Relaxed structures from a DFT study of SiMe3F adsorbed on bare Mo(110)

They can include metastable forms and reference structures, such as a clean host or a free molecule. Learned potentials proposed many of the starting structures, and made any amorphous part.

A slab (C3FH9Mo64Si), relaxed in r2SCAN+rVV10 with the first 32 atoms held:
78
Lattice="10.8912 0 0 -3.6304 10.2683 0 0 0 28" pbc="T T F"
Mo 0.908 1.284 5
Mo 3.63 1.284 5
Mo 6.353 1.284 5
Mo 9.076 1.284 5
Mo 0 3.851 5
Mo 2.723 3.851 5
Mo 5.446 3.851 5
Mo 8.168 3.851 5
Mo -0.908 6.418 5
Mo 1.815 6.418 5
Mo 4.538 6.418 5
Mo 7.261 6.418 5
Mo -1.815 8.985 5
Mo 0.908 8.985 5
Mo 3.63 8.985 5
Mo 6.353 8.985 5
Mo 0 0 7.223
Mo 2.723 0 7.223
Mo 5.446 0 7.223
Mo 8.168 0 7.223
Mo -0.908 2.567 7.223
Mo 1.815 2.567 7.223
Mo 4.538 2.567 7.223
Mo 7.261 2.567 7.223
Mo -1.815 5.134 7.223
Mo 0.908 5.134 7.223
Mo 3.63 5.134 7.223
Mo 6.353 5.134 7.223
Mo -2.723 7.701 7.223
Mo 0 7.701 7.223
Mo 2.723 7.701 7.223
Mo 5.446 7.701 7.223
Mo 6.354 1.284 9.45
Mo 8.168 3.849 9.45
Mo -0.908 6.419 9.45
Mo 0.906 8.985 9.45
Mo 0.91 1.286 9.457
Mo 3.631 1.283 9.453
Mo 9.077 1.283 9.457
Mo -0.001 3.852 9.454
Mo 2.725 3.853 9.456
Mo 5.437 3.857 9.457
Mo 1.825 6.411 9.46
Mo 4.536 6.414 9.456
Mo 7.262 6.417 9.453
Mo -1.816 8.986 9.454
Mo 3.629 8.985 9.454
Mo 6.352 8.982 9.457
Mo 0 0 11.594
Mo 5.445 0.002 11.585
Mo 8.169 0.006 11.589
Mo 1.806 2.55 11.579
Mo 4.539 2.551 11.571
Mo 7.261 2.567 11.587
Mo 9.979 2.566 11.59
Mo -1.816 5.135 11.586
Mo 0.894 5.128 11.575
Mo 6.369 5.139 11.571
Mo -2.717 7.703 11.592
Mo -0.004 7.704 11.583
Mo 2.724 7.716 11.575
Mo 5.46 7.716 11.578
Mo -0.908 10.263 11.592
Mo 3.633 5.133 11.658
F 3.705 5.09 13.986
H 0.662 5.412 14.529
H 2.408 7.885 14.463
H 4.057 7.86 15.104
H 1.245 3.893 15.222
C 1.253 4.979 15.344
C 3.04 7.498 15.271
Si 2.976 5.651 15.36
H 2.674 7.941 16.202
H 0.736 5.217 16.279
H 5.05 5.309 16.64
H 4.032 3.865 16.687
C 4.02 4.957 16.722
H 3.639 5.258 17.7

A slab (C3FH9Mo64Si), relaxed in r2SCAN+rVV10 with the first 32 atoms held:
78
Lattice="10.8912 0 0 -3.6304 10.2683 0 0 0 28" pbc="T T F"
Mo 0.908 1.284 5
Mo 3.63 1.284 5
Mo 6.353 1.284 5
Mo 9.076 1.284 5
Mo 0 3.851 5
Mo 2.723 3.851 5
Mo 5.446 3.851 5
Mo 8.168 3.851 5
Mo -0.908 6.418 5
Mo 1.815 6.418 5
Mo 4.538 6.418 5
Mo 7.261 6.418 5
Mo -1.815 8.985 5
Mo 0.908 8.985 5
Mo 3.63 8.985 5
Mo 6.353 8.985 5
Mo 0 0 7.223
Mo 2.723 0 7.223
Mo 5.446 0 7.223
Mo 8.168 0 7.223
Mo -0.908 2.567 7.223
Mo 1.815 2.567 7.223
Mo 4.538 2.567 7.223
Mo 7.261 2.567 7.223
Mo -1.815 5.134 7.223
Mo 0.908 5.134 7.223
Mo 3.63 5.134 7.223
Mo 6.353 5.134 7.223
Mo -2.723 7.701 7.223
Mo 0 7.701 7.223
Mo 2.723 7.701 7.223
Mo 5.446 7.701 7.223
Mo 8.168 3.85 9.45
Mo -0.908 6.419 9.449
Mo 0.907 8.985 9.45
Mo 0.909 1.286 9.456
Mo 3.632 1.282 9.453
Mo 6.355 1.284 9.45
Mo 9.077 1.284 9.456
Mo -0.002 3.852 9.454
Mo 2.725 3.853 9.455
Mo 5.436 3.857 9.458
Mo 1.824 6.41 9.459
Mo 4.536 6.415 9.457
Mo 7.262 6.417 9.453
Mo -1.816 8.985 9.455
Mo 3.629 8.985 9.454
Mo 6.351 8.981 9.458
Mo 0.001 0.002 11.594
Mo 5.445 0 11.588
Mo 8.169 0.006 11.591
Mo 1.805 2.55 11.576
Mo 4.537 2.553 11.573
Mo 7.261 2.567 11.588
Mo 9.978 2.564 11.589
Mo 0.893 5.128 11.574
Mo 6.369 5.138 11.572
Mo 9.073 5.134 11.585
Mo -2.717 7.703 11.59
Mo -0.001 7.703 11.586
Mo 2.722 7.718 11.57
Mo 5.457 7.717 11.58
Mo -0.907 10.262 11.59
Mo 3.634 5.136 11.66
F 3.69 5.242 13.98
H 0.836 4.147 14.53
H 3.263 2.285 14.704
H 0.956 5.827 15.071
C 1.254 4.801 15.303
H 4.778 2.844 15.42
Si 3.095 4.644 15.404
C 3.69 2.897 15.505
H 0.788 4.524 16.253
H 3.403 2.442 16.458
H 3.536 6.79 16.524
H 4.931 5.713 16.654
C 3.84 5.753 16.685
H 3.521 5.463 17.689

A slab (C3FH9Mo64Si), relaxed in r2SCAN+rVV10 with the first 32 atoms held:
78
Lattice="10.8912 0 0 -3.6304 10.2683 0 0 0 28" pbc="T T F"
Mo 0.908 1.284 5
Mo 3.63 1.284 5
Mo 6.353 1.284 5
Mo 9.076 1.284 5
Mo 0 3.851 5
Mo 2.723 3.851 5
Mo 5.446 3.851 5
Mo 8.168 3.851 5
Mo -0.908 6.418 5
Mo 1.815 6.418 5
Mo 4.538 6.418 5
Mo 7.261 6.418 5
Mo -1.815 8.985 5
Mo 0.908 8.985 5
Mo 3.63 8.985 5
Mo 6.353 8.985 5
Mo 0 0 7.223
Mo 2.723 0 7.223
Mo 5.446 0 7.223
Mo 8.168 0 7.223
Mo -0.908 2.567 7.223
Mo 1.815 2.567 7.223
Mo 4.538 2.567 7.223
Mo 7.261 2.567 7.223
Mo -1.815 5.134 7.223
Mo 0.908 5.134 7.223
Mo 3.63 5.134 7.223
Mo 6.353 5.134 7.223
Mo -2.723 7.701 7.223
Mo 0 7.701 7.223
Mo 2.723 7.701 7.223
Mo 5.446 7.701 7.223
Mo 6.355 1.283 9.449
Mo 8.168 3.85 9.45
Mo -0.909 6.419 9.448
Mo 0.907 8.985 9.449
Mo 0.91 1.287 9.458
Mo 3.631 1.282 9.454
Mo 9.076 1.283 9.456
Mo -0.002 3.851 9.454
Mo 2.724 3.853 9.456
Mo 5.437 3.857 9.458
Mo 1.825 6.411 9.456
Mo 4.536 6.414 9.457
Mo 7.261 6.417 9.455
Mo -1.816 8.985 9.456
Mo 3.63 8.985 9.454
Mo 6.351 8.982 9.458
Mo 0 0 11.594
Mo 5.446 -0.001 11.588
Mo 8.168 0.006 11.59
Mo 1.807 2.554 11.588
Mo 4.543 2.551 11.565
Mo 7.262 2.566 11.589
Mo 9.977 2.567 11.589
Mo -1.816 5.134 11.587
Mo 0.894 5.133 11.566
Mo 6.368 5.138 11.572
Mo -2.718 7.704 11.59
Mo -0.001 7.703 11.586
Mo 2.724 7.715 11.57
Mo 5.455 7.715 11.583
Mo -0.907 10.261 11.588
Mo 3.625 5.133 11.663
F 3.684 5.117 13.99
H 1.636 2.777 14.518
H 0.679 5.625 14.609
H 3.276 2.333 15.02
C 2.412 2.953 15.272
H 1.67 6.91 15.306
Si 2.859 4.746 15.375
C 1.383 5.86 15.414
H 2.015 2.602 16.229
H 0.847 5.752 16.361
H 4.977 4.488 16.605
C 4.085 5.109 16.714
H 4.396 6.156 16.685
H 3.658 4.914 17.701

A slab (C3FH9Mo64Si), relaxed in r2SCAN+rVV10 with the first 32 atoms held:
78
Lattice="10.8912 0 0 -3.6304 10.2683 0 0 0 28" pbc="T T F"
Mo 0.908 1.284 5
Mo 3.63 1.284 5
Mo 6.353 1.284 5
Mo 9.076 1.284 5
Mo 0 3.851 5
Mo 2.723 3.851 5
Mo 5.446 3.851 5
Mo 8.168 3.851 5
Mo -0.908 6.418 5
Mo 1.815 6.418 5
Mo 4.538 6.418 5
Mo 7.261 6.418 5
Mo -1.815 8.985 5
Mo 0.908 8.985 5
Mo 3.63 8.985 5
Mo 6.353 8.985 5
Mo 0 0 7.223
Mo 2.723 0 7.223
Mo 5.446 0 7.223
Mo 8.168 0 7.223
Mo -0.908 2.567 7.223
Mo 1.815 2.567 7.223
Mo 4.538 2.567 7.223
Mo 7.261 2.567 7.223
Mo -1.815 5.134 7.223
Mo 0.908 5.134 7.223
Mo 3.63 5.134 7.223
Mo 6.353 5.134 7.223
Mo -2.723 7.701 7.223
Mo 0 7.701 7.223
Mo 2.723 7.701 7.223
Mo 5.446 7.701 7.223
Mo 0.909 1.282 9.446
Mo 2.722 3.851 9.447
Mo 4.535 6.419 9.445
Mo 6.353 8.985 9.446
Mo 3.629 1.284 9.455
Mo 6.356 1.286 9.459
Mo 9.07 1.287 9.457
Mo 5.451 3.846 9.457
Mo 8.169 3.85 9.461
Mo -0.006 3.854 9.458
Mo -0.909 6.414 9.459
Mo 1.816 6.417 9.456
Mo 7.267 6.414 9.457
Mo -1.816 8.986 9.455
Mo 0.908 8.985 9.461
Mo 3.631 8.984 9.455
Mo -0.001 0 11.59
Mo 2.72 0.002 11.589
Mo -0.887 2.552 11.56
Mo 1.815 2.567 11.59
Mo 4.519 2.565 11.572
Mo 7.257 2.556 11.645
Mo -1.806 5.141 11.646
Mo 0.926 5.137 11.576
Mo 3.63 5.135 11.591
Mo 6.33 5.15 11.553
Mo -2.728 7.72 11.572
Mo 0.007 7.711 11.586
Mo 2.726 7.699 11.59
Mo 5.445 7.701 11.591
Mo 4.542 10.25 11.576
Mo 1.808 10.258 11.586
H 6.526 3.049 13.818
H 8.362 5.66 13.813
H 8.09 2.141 14.035
H -1.139 4.505 14.04
C 7.252 2.635 14.553
C 8.997 5.124 14.552
H 6.712 1.871 15.116
H -1.366 5.896 15.114
H 5.863 5.471 15.454
Si 7.864 4.062 15.584
C 6.458 5.05 16.271
F 8.727 3.458 16.792
H 5.796 4.433 16.882
H 6.815 5.878 16.886

A slab (C3FH9Mo64Si), relaxed in r2SCAN+rVV10 with the first 32 atoms held:
78
Lattice="10.8912 0 0 -3.6304 10.2683 0 0 0 28" pbc="T T F"
Mo 0.908 1.284 5
Mo 3.63 1.284 5
Mo 6.353 1.284 5
Mo 9.076 1.284 5
Mo 0 3.851 5
Mo 2.723 3.851 5
Mo 5.446 3.851 5
Mo 8.168 3.851 5
Mo -0.908 6.418 5
Mo 1.815 6.418 5
Mo 4.538 6.418 5
Mo 7.261 6.418 5
Mo -1.815 8.985 5
Mo 0.908 8.985 5
Mo 3.63 8.985 5
Mo 6.353 8.985 5
Mo 0 0 7.223
Mo 2.723 0 7.223
Mo 5.446 0 7.223
Mo 8.168 0 7.223
Mo -0.908 2.567 7.223
Mo 1.815 2.567 7.223
Mo 4.538 2.567 7.223
Mo 7.261 2.567 7.223
Mo -1.815 5.134 7.223
Mo 0.908 5.134 7.223
Mo 3.63 5.134 7.223
Mo 6.353 5.134 7.223
Mo -2.723 7.701 7.223
Mo 0 7.701 7.223
Mo 2.723 7.701 7.223
Mo 5.446 7.701 7.223
Mo 0.902 1.26 9.442
Mo 3.628 1.279 9.446
Mo 6.351 1.283 9.444
Mo 2.716 3.836 9.435
Mo 8.166 3.855 9.445
Mo -0.909 6.42 9.443
Mo 7.257 6.423 9.448
Mo -1.811 8.985 9.446
Mo 9.071 1.285 9.459
Mo 0.004 3.853 9.462
Mo 5.437 3.862 9.47
Mo 1.832 6.401 9.485
Mo 4.539 6.431 9.457
Mo 0.918 8.973 9.452
Mo 3.635 8.978 9.462
Mo 6.359 8.986 9.451
Mo 0.021 0.018 11.567
Mo 2.731 0.026 11.583
Mo 5.441 0.015 11.573
Mo 8.168 0.024 11.567
Mo 4.609 2.529 11.582
Mo 1.849 2.576 11.591
Mo 7.27 2.568 11.602
Mo 9.961 2.577 11.574
Mo 0.859 5.137 11.619
Mo 6.347 5.108 11.586
Mo 9.071 5.124 11.587
Mo -2.692 7.695 11.571
Mo -0.025 7.7 11.571
Mo 5.488 7.721 11.614
Mo 3.628 5.118 11.734
Mo 2.702 7.706 11.676
C 2.002 4.125 13.322
H 1.878 3.063 13.675
H 3.014 4.402 13.709
H 2.038 8.328 13.666
Si 4.12 6.638 13.812
H 1.282 4.703 13.931
F 5.436 7.706 13.89
C 2.698 7.772 14.38
H 2.001 7.173 14.971
H 3.134 8.555 15.007
H 5.399 4.994 15.169
C 4.528 5.628 15.345
H 3.701 4.992 15.666
H 4.76 6.324 16.157

A slab (C3FH9Mo64Si), relaxed in r2SCAN+rVV10 with the first 32 atoms held:
78
Lattice="10.8912 0 0 -3.6304 10.2683 0 0 0 28" pbc="T T F"
Mo 0.908 1.284 5
Mo 3.63 1.284 5
Mo 6.353 1.284 5
Mo 9.076 1.284 5
Mo 0 3.851 5
Mo 2.723 3.851 5
Mo 5.446 3.851 5
Mo 8.168 3.851 5
Mo -0.908 6.418 5
Mo 1.815 6.418 5
Mo 4.538 6.418 5
Mo 7.261 6.418 5
Mo -1.815 8.985 5
Mo 0.908 8.985 5
Mo 3.63 8.985 5
Mo 6.353 8.985 5
Mo 0 0 7.223
Mo 2.723 0 7.223
Mo 5.446 0 7.223
Mo 8.168 0 7.223
Mo -0.908 2.567 7.223
Mo 1.815 2.567 7.223
Mo 4.538 2.567 7.223
Mo 7.261 2.567 7.223
Mo -1.815 5.134 7.223
Mo 0.908 5.134 7.223
Mo 3.63 5.134 7.223
Mo 6.353 5.134 7.223
Mo -2.723 7.701 7.223
Mo 0 7.701 7.223
Mo 2.723 7.701 7.223
Mo 5.446 7.701 7.223
Mo 6.339 1.293 9.449
Mo 8.182 3.866 9.419
Mo -0.914 6.421 9.443
Mo 4.538 6.415 9.448
Mo 0.899 8.964 9.421
Mo 0.914 1.283 9.451
Mo 3.632 1.282 9.473
Mo 9.073 1.289 9.461
Mo 0.009 3.847 9.46
Mo 2.741 3.839 9.474
Mo 5.452 3.849 9.466
Mo 1.817 6.413 9.457
Mo 7.259 6.418 9.454
Mo -1.814 8.983 9.452
Mo 3.626 8.983 9.462
Mo 6.359 8.983 9.453
Mo 0.867 5.162 11.535
Mo 5.452 0.021 11.611
Mo 7.228 2.555 11.615
Mo 9.937 2.558 11.552
Mo 3.655 5.145 11.637
Mo 6.355 5.121 11.579
Mo 9.059 5.124 11.579
Mo -2.712 7.69 11.585
Mo 0.008 7.717 11.583
Mo 2.721 7.741 11.565
Mo 5.454 7.705 11.592
Mo 4.62 10.211 11.573
Mo -3.623 10.257 11.587
Mo -0.895 10.256 11.582
Mo 1.826 2.536 11.7
Mo 4.514 2.571 11.754
C 5.967 1.547 13.343
H 0.689 2.538 13.531
H 6.005 0.44 13.593
H 7.022 1.885 13.596
Si 3.215 3.453 13.85
F 3.11 5.153 13.888
H 5.388 1.954 14.167
C 1.424 2.941 14.277
H 0.923 3.808 14.717
H 1.489 2.137 15.015
C 4.062 3.234 15.516
H 5.074 3.642 15.513
H 4.098 2.19 15.833
H 3.475 3.789 16.253

A slab (C3FH9Mo64Si), relaxed in rev-vdW-DF2 with the first 32 atoms held:
78
Lattice="10.9054 0 0 -3.6351 10.2817 0 0 0 28.0364" pbc="T T F"
Mo 0.909 1.286 5.007
Mo 3.635 1.286 5.007
Mo 6.361 1.286 5.007
Mo 9.088 1.286 5.007
Mo 0 3.856 5.007
Mo 2.727 3.856 5.007
Mo 5.453 3.856 5.007
Mo 8.179 3.856 5.007
Mo -0.909 6.426 5.007
Mo 1.817 6.426 5.007
Mo 4.544 6.426 5.007
Mo 7.27 6.426 5.007
Mo -1.817 8.997 5.007
Mo 0.909 8.997 5.007
Mo 3.635 8.997 5.007
Mo 6.361 8.997 5.007
Mo 0 0 7.232
Mo 2.727 0 7.232
Mo 5.453 0 7.232
Mo 8.179 0 7.232
Mo -0.909 2.57 7.232
Mo 1.817 2.57 7.232
Mo 4.544 2.57 7.232
Mo 7.27 2.57 7.232
Mo -1.817 5.141 7.232
Mo 0.909 5.141 7.232
Mo 3.635 5.141 7.232
Mo 6.361 5.141 7.232
Mo -2.727 7.711 7.232
Mo 0 7.711 7.232
Mo 2.727 7.711 7.232
Mo 5.453 7.711 7.232
Mo 0.911 1.288 9.467
Mo 3.635 1.284 9.464
Mo 6.362 1.286 9.461
Mo 9.088 1.284 9.466
Mo -0.002 3.856 9.464
Mo 2.729 3.859 9.468
Mo 5.444 3.862 9.469
Mo 8.179 3.854 9.461
Mo -0.91 6.427 9.46
Mo 1.827 6.42 9.469
Mo 4.542 6.422 9.468
Mo 7.272 6.426 9.464
Mo -1.819 8.997 9.465
Mo 0.907 8.997 9.46
Mo 3.634 8.998 9.464
Mo 6.36 8.993 9.467
Mo 0 0 11.606
Mo 5.452 0.001 11.599
Mo 8.179 0.005 11.601
Mo 1.809 2.556 11.595
Mo 4.544 2.555 11.584
Mo 7.271 2.57 11.6
Mo 9.993 2.57 11.602
Mo -1.817 5.142 11.601
Mo 0.896 5.136 11.584
Mo 6.376 5.146 11.584
Mo -2.722 7.713 11.604
Mo -0.004 7.713 11.598
Mo 2.726 7.726 11.584
Mo 5.465 7.725 11.593
Mo -0.909 10.277 11.604
Mo 3.634 5.142 11.669
F 3.707 5.104 14.037
H 2.368 7.88 14.551
H 0.67 5.324 14.664
H 4.029 7.904 15.198
H 1.305 3.837 15.411
C 3.015 7.51 15.365
C 1.288 4.934 15.491
Si 3.004 5.652 15.45
H 2.633 7.939 16.306
H 0.783 5.2 16.434
H 4.165 3.879 16.735
H 5.139 5.368 16.673
C 4.117 4.977 16.781
H 3.749 5.259 17.779

A slab (C3FH9Mo64Si), relaxed in vdW-DF2 with the first 32 atoms held:
78
Lattice="11.1831 0 0 -3.7277 10.5435 0 0 0 28.7504" pbc="T T F"
Mo 0.932 1.318 5.134
Mo 3.727 1.318 5.134
Mo 6.523 1.318 5.134
Mo 9.319 1.318 5.134
Mo 0 3.954 5.134
Mo 2.796 3.954 5.134
Mo 5.592 3.954 5.134
Mo 8.387 3.954 5.134
Mo -0.932 6.59 5.134
Mo 1.864 6.59 5.134
Mo 4.66 6.59 5.134
Mo 7.456 6.59 5.134
Mo -1.864 9.226 5.134
Mo 0.932 9.226 5.134
Mo 3.727 9.226 5.134
Mo 6.523 9.226 5.134
Mo 0 0 7.417
Mo 2.796 0 7.417
Mo 5.592 0 7.417
Mo 8.387 0 7.417
Mo -0.932 2.636 7.417
Mo 1.864 2.636 7.417
Mo 4.66 2.636 7.417
Mo 7.456 2.636 7.417
Mo -1.864 5.272 7.417
Mo 0.932 5.272 7.417
Mo 3.727 5.272 7.417
Mo 6.523 5.272 7.417
Mo -2.796 7.907 7.417
Mo 0 7.907 7.417
Mo 2.796 7.907 7.417
Mo 5.592 7.907 7.417
Mo 0.935 1.322 9.712
Mo 3.729 1.317 9.71
Mo 6.525 1.319 9.706
Mo 9.32 1.317 9.711
Mo -0.002 3.954 9.708
Mo 2.799 3.958 9.713
Mo 5.583 3.96 9.713
Mo 8.387 3.952 9.706
Mo -0.934 6.592 9.705
Mo 1.873 6.584 9.712
Mo 4.657 6.585 9.713
Mo 7.457 6.589 9.71
Mo -1.865 9.226 9.71
Mo 0.93 9.227 9.705
Mo 3.727 9.228 9.708
Mo 6.521 9.222 9.712
Mo 0 0.001 11.905
Mo 5.591 0 11.899
Mo 8.388 0.005 11.899
Mo 1.854 2.622 11.893
Mo 4.66 2.619 11.881
Mo 7.456 2.635 11.898
Mo 10.247 2.635 11.9
Mo -1.862 5.273 11.9
Mo 0.917 5.267 11.879
Mo 6.541 5.277 11.881
Mo -2.792 7.911 11.901
Mo -0.002 7.909 11.897
Mo 2.794 7.924 11.879
Mo 5.603 7.923 11.892
Mo -0.933 10.538 11.901
Mo 3.725 5.275 11.961
F 3.811 5.253 14.444
H 2.18 7.796 15.226
H 0.85 4.992 15.358
H 3.848 8.027 15.767
H 1.746 3.596 15.968
Si 3.181 5.633 15.954
C 2.918 7.489 15.973
C 1.581 4.668 16.105
H 5.445 5.6 16.974
H 2.553 7.812 16.954
H 4.695 4.001 17.065
H 1.134 4.817 17.094
C 4.505 5.073 17.158
H 4.205 5.274 18.191

A slab (C3FH9Mo64Si), relaxed in rev-vdW-DF2 with the first 32 atoms held:
78
Lattice="10.9054 0 0 -3.6351 10.2817 0 0 0 28.0364" pbc="T T F"
Mo 0.909 1.286 5.007
Mo 3.635 1.286 5.007
Mo 6.361 1.286 5.007
Mo 9.088 1.286 5.007
Mo 0 3.856 5.007
Mo 2.727 3.856 5.007
Mo 5.453 3.856 5.007
Mo 8.179 3.856 5.007
Mo -0.909 6.426 5.007
Mo 1.817 6.426 5.007
Mo 4.544 6.426 5.007
Mo 7.27 6.426 5.007
Mo -1.817 8.997 5.007
Mo 0.909 8.997 5.007
Mo 3.635 8.997 5.007
Mo 6.361 8.997 5.007
Mo 0 0 7.232
Mo 2.727 0 7.232
Mo 5.453 0 7.232
Mo 8.179 0 7.232
Mo -0.909 2.57 7.232
Mo 1.817 2.57 7.232
Mo 4.544 2.57 7.232
Mo 7.27 2.57 7.232
Mo -1.817 5.141 7.232
Mo 0.909 5.141 7.232
Mo 3.635 5.141 7.232
Mo 6.361 5.141 7.232
Mo -2.727 7.711 7.232
Mo 0 7.711 7.232
Mo 2.727 7.711 7.232
Mo 5.453 7.711 7.232
Mo 8.192 3.87 9.431
Mo 0.9 8.976 9.432
Mo 0.915 1.286 9.463
Mo 3.638 1.285 9.486
Mo 6.347 1.296 9.457
Mo 9.085 1.291 9.469
Mo 2.744 3.843 9.486
Mo 0.009 3.851 9.469
Mo 5.459 3.852 9.48
Mo -0.916 6.43 9.456
Mo 1.82 6.422 9.466
Mo 4.543 6.423 9.459
Mo 7.267 6.426 9.466
Mo -1.816 8.995 9.464
Mo 3.63 8.994 9.47
Mo 6.368 8.995 9.463
Mo 0.872 5.164 11.546
Mo 5.462 0.022 11.622
Mo 7.237 2.555 11.628
Mo 9.95 2.559 11.565
Mo 6.366 5.132 11.593
Mo 9.072 5.131 11.594
Mo 3.658 5.155 11.646
Mo -2.717 7.701 11.601
Mo 0.007 7.726 11.598
Mo 5.464 7.713 11.607
Mo 2.725 7.751 11.578
Mo 4.627 10.224 11.578
Mo -3.625 10.27 11.604
Mo -0.901 10.267 11.596
Mo 1.827 2.54 11.71
Mo 4.522 2.575 11.77
C 5.953 1.56 13.359
H 5.994 0.44 13.599
H 7.021 1.899 13.604
H 0.699 2.525 13.563
Si 3.231 3.455 13.879
F 3.111 5.178 13.911
H 5.387 1.954 14.209
C 1.441 2.922 14.318
H 0.932 3.786 14.776
H 1.517 2.102 15.049
H 5.112 3.68 15.541
C 4.092 3.27 15.556
H 4.128 2.225 15.897
H 3.504 3.845 16.289

A slab (C3FH9Mo64Si), relaxed in vdW-DF2 with the first 32 atoms held:
78
Lattice="11.1831 0 0 -3.7277 10.5435 0 0 0 28.7504" pbc="T T F"
Mo 0.932 1.318 5.134
Mo 3.727 1.318 5.134
Mo 6.523 1.318 5.134
Mo 9.319 1.318 5.134
Mo 0 3.954 5.134
Mo 2.796 3.954 5.134
Mo 5.592 3.954 5.134
Mo 8.387 3.954 5.134
Mo -0.932 6.59 5.134
Mo 1.864 6.59 5.134
Mo 4.66 6.59 5.134
Mo 7.456 6.59 5.134
Mo -1.864 9.226 5.134
Mo 0.932 9.226 5.134
Mo 3.727 9.226 5.134
Mo 6.523 9.226 5.134
Mo 0 0 7.417
Mo 2.796 0 7.417
Mo 5.592 0 7.417
Mo 8.387 0 7.417
Mo -0.932 2.636 7.417
Mo 1.864 2.636 7.417
Mo 4.66 2.636 7.417
Mo 7.456 2.636 7.417
Mo -1.864 5.272 7.417
Mo 0.932 5.272 7.417
Mo 3.727 5.272 7.417
Mo 6.523 5.272 7.417
Mo -2.796 7.907 7.417
Mo 0 7.907 7.417
Mo 2.796 7.907 7.417
Mo 5.592 7.907 7.417
Mo 0.932 1.327 9.705
Mo 3.75 1.304 9.713
Mo 6.497 1.33 9.722
Mo 9.328 1.314 9.703
Mo 2.832 3.942 9.734
Mo -0.002 3.958 9.71
Mo 5.574 3.962 9.717
Mo 8.39 3.95 9.712
Mo -0.936 6.593 9.706
Mo 1.873 6.585 9.706
Mo 4.656 6.594 9.705
Mo 7.455 6.586 9.711
Mo -1.868 9.227 9.712
Mo 0.932 9.208 9.684
Mo 3.715 9.229 9.709
Mo 6.526 9.222 9.71
Mo 5.608 0.04 11.942
Mo 11.171 0.011 11.908
Mo -0.926 2.626 11.897
Mo 1.866 2.614 11.889
Mo 7.487 2.668 11.86
Mo -1.865 5.282 11.907
Mo 0.888 5.276 11.857
Mo 6.521 5.27 11.882
Mo 0.005 7.91 11.89
Mo 2.785 7.941 11.862
Mo 5.603 7.925 11.89
Mo 8.387 7.893 11.9
Mo -0.952 10.518 11.86
Mo 4.7 10.538 11.877
Mo 3.745 5.272 11.953
Mo 4.63 2.609 12.172
H 5.842 0.147 14.043
C 5.384 1.177 14.053
F 3.267 5.384 14.253
H 6.154 1.77 14.546
Si 3.824 3.74 14.484
H 4.533 1.057 14.725
H 1.435 2.975 14.884
H 6.097 4.489 15.315
C 2.362 3.004 15.463
H 2.582 1.983 15.788
C 5.194 4.073 15.768
H 5.471 3.165 16.308
H 2.181 3.614 16.356
H 4.811 4.794 16.497
